Relaxed surfaces of CoPt3 (Pm-3m)

Miller indices refer to the conventional cell with roughly a = 3.9 Å. A slab's termination, or an adsorbate's site, needn't be the most stable one. Unless it was free, the lattice is the bulk crystal's, which may come from another functional.

A (100) slab (3 Co and 9 Pt atoms, net moment 9.2 μB), relaxed in r2SCAN with the first 4 atoms held:
12
Lattice="3.8708 0 0 0 3.8708 0 0 0 23.897" pbc="T T F"
Co 0 0 10.981
Pt 1.935 1.935 10.981
Pt 1.935 0 12.916
Pt 0 1.935 12.916
Pt 1.935 1.935 7.136
Co 0 0 7.163
Pt 1.935 0 9.05
Pt 0 1.935 9.05
Pt 1.935 1.935 14.829
Co 0 0 14.939
Pt 1.935 0 16.722
Pt 0 1.935 16.722

A (211) slab (14 Co and 42 Pt atoms, net moment 42.6 μB), relaxed in r2SCAN:
56
Lattice="5.4741 0 0 0 13.4089 0 0 0 25.2817" pbc="T T F"
Pt 2.737 0.084 7.258
Co 0 0.102 7.351
Pt 1.358 2.313 7.944
Pt 4.116 2.313 7.944
Pt 1.354 9.071 8.073
Pt 4.12 9.071 8.073
Co 2.737 11.218 8.595
Pt 0 11.278 8.561
Pt 0 4.456 8.668
Co 2.737 4.492 8.736
Pt 1.383 6.681 9.371
Pt 4.091 6.681 9.371
Pt 1.38 13.388 9.566
Pt 4.094 13.388 9.566
Co 0 2.251 10.231
Pt 2.737 2.238 10.323
Co 0 8.924 10.276
Pt 2.737 8.888 10.327
Pt 1.364 4.486 11.058
Pt 4.11 4.486 11.058
Pt 1.366 11.158 11.091
Pt 4.108 11.158 11.091
Pt 0 6.711 11.809
Co 2.737 6.692 11.794
Pt 0 13.397 11.884
Co 2.737 13.39 11.891
Pt 1.369 2.235 12.641
Pt 4.106 2.235 12.641
Pt 1.369 8.939 12.641
Pt 4.106 8.939 12.641
Co 0 4.488 13.391
Pt 2.737 4.482 13.398
Co 0 11.186 13.488
Pt 2.737 11.167 13.473
Pt 1.371 6.721 14.191
Pt 4.103 6.721 14.191
Pt 1.373 13.392 14.224
Pt 4.101 13.392 14.224
Pt 0 2.232 14.959
Pt 0 8.991 14.955
Co 2.737 8.955 15.006
Co 2.737 2.218 15.05
Pt 1.357 4.49 15.715
Pt 4.117 4.49 15.715
Pt 1.354 11.198 15.911
Pt 4.12 11.198 15.911
Co 0 13.386 16.545
Pt 2.737 0.013 16.614
Pt 2.737 6.601 16.721
Co 0 6.661 16.687
Pt 1.383 8.808 17.209
Pt 4.091 8.808 17.209
Pt 1.379 2.157 17.338
Pt 4.095 2.157 17.338
Co 2.737 4.368 17.931
Pt 0 4.386 18.023

A (310) slab (18 Co and 54 Pt atoms, net moment 54.6 μB), relaxed in r2SCAN:
72
Lattice="7.7416 0 0 0 12.2406 0 0 0 25.2365" pbc="T T F"
Pt 0 6.134 7.345
Co 0 12.188 7.401
Pt 1.82 10.362 7.827
Pt 5.921 10.362 7.827
Pt 1.897 4.357 7.888
Pt 5.844 4.357 7.888
Pt 0 2.427 8.308
Co 0 8.572 8.327
Pt 3.871 2.571 8.381
Co 3.871 8.659 8.374
Pt 2.036 6.86 8.828
Pt 5.706 6.86 8.828
Pt 1.974 0.665 8.904
Pt 5.768 0.665 8.904
Co 3.871 4.977 9.434
Pt 3.871 11.058 9.5
Co 0 4.903 9.586
Pt 0 11.026 9.681
Pt 1.935 3.02 10.203
Pt 5.807 3.02 10.203
Pt 1.943 9.174 10.214
Pt 5.798 9.174 10.214
Co 0 1.231 10.743
Co 3.871 1.224 10.72
Pt 0 7.314 10.777
Pt 3.871 7.321 10.763
Pt 1.94 5.507 11.369
Pt 5.802 5.507 11.369
Pt 1.961 11.629 11.413
Pt 5.781 11.629 11.413
Pt 0 3.675 12.001
Pt 3.871 3.687 12.011
Co 3.871 9.801 12.001
Co 0 9.777 12.058
Pt 1.935 1.836 12.618
Pt 5.806 1.836 12.618
Pt 1.935 7.956 12.618
Pt 5.806 7.956 12.618
Co 0 6.112 13.236
Co 3.871 6.135 13.178
Pt 0 12.225 13.226
Pt 3.871 12.238 13.235
Pt 1.91 4.283 13.823
Pt 5.832 4.283 13.823
Pt 1.931 10.405 13.867
Pt 5.811 10.405 13.867
Co 0 2.449 14.517
Co 3.871 2.441 14.493
Pt 0 8.592 14.473
Pt 3.871 8.599 14.46
Pt 1.936 0.653 15.033
Pt 5.805 0.653 15.033
Pt 1.927 6.738 15.022
Pt 5.814 6.738 15.022
Pt 3.871 4.887 15.556
Pt 0 4.855 15.737
Co 3.871 11.01 15.651
Co 0 10.935 15.802
Pt 1.897 3.007 16.332
Pt 5.845 3.007 16.332
Pt 1.835 9.053 16.409
Pt 5.907 9.053 16.409
Pt 0 1.101 16.856
Pt 3.871 1.245 16.928
Co 0 7.254 16.863
Co 3.871 7.341 16.909
Pt 1.973 11.555 17.348
Pt 5.768 11.555 17.348
Pt 2.051 5.551 17.409
Pt 5.691 5.551 17.409
Co 3.871 3.725 17.835
Pt 3.871 9.778 17.892

A (221) slab (8 Co and 24 Pt atoms, net moment 24.9 μB), relaxed in r2SCAN with the first 12 atoms held:
32
Lattice="5.4741 0 0 2.7371 8.2112 0 0 0 23.897" pbc="T T F"
Co 2.737 6.387 10.336
Pt 5.474 6.387 10.336
Pt 1.369 4.106 10.981
Pt 4.106 4.106 10.981
Pt 2.737 1.825 11.626
Co 5.474 1.825 11.626
Pt 4.106 7.755 12.271
Pt 6.843 7.755 12.271
Pt 2.737 5.474 12.916
Co 5.474 5.474 12.916
Pt 1.369 3.193 13.561
Pt 4.106 3.193 13.561
Pt 1.404 1.274 7.221
Pt 4.071 1.274 7.221
Pt 2.737 7.244 7.796
Co 5.474 7.313 7.833
Pt 4.086 5.064 8.396
Pt 6.863 5.064 8.396
Co 2.737 2.779 8.937
Pt 5.474 2.8 8.988
Pt 1.36 0.488 9.75
Pt 4.114 0.488 9.75
Co 2.737 0.904 14.228
Pt 5.474 0.893 14.152
Pt 4.092 6.765 14.942
Pt 6.856 6.765 14.942
Co 2.737 4.536 15.451
Pt 5.474 4.557 15.519
Pt 1.384 2.315 16.126
Pt 4.091 2.315 16.126
Pt 2.737 0.093 16.63
Co 5.474 0.117 16.58
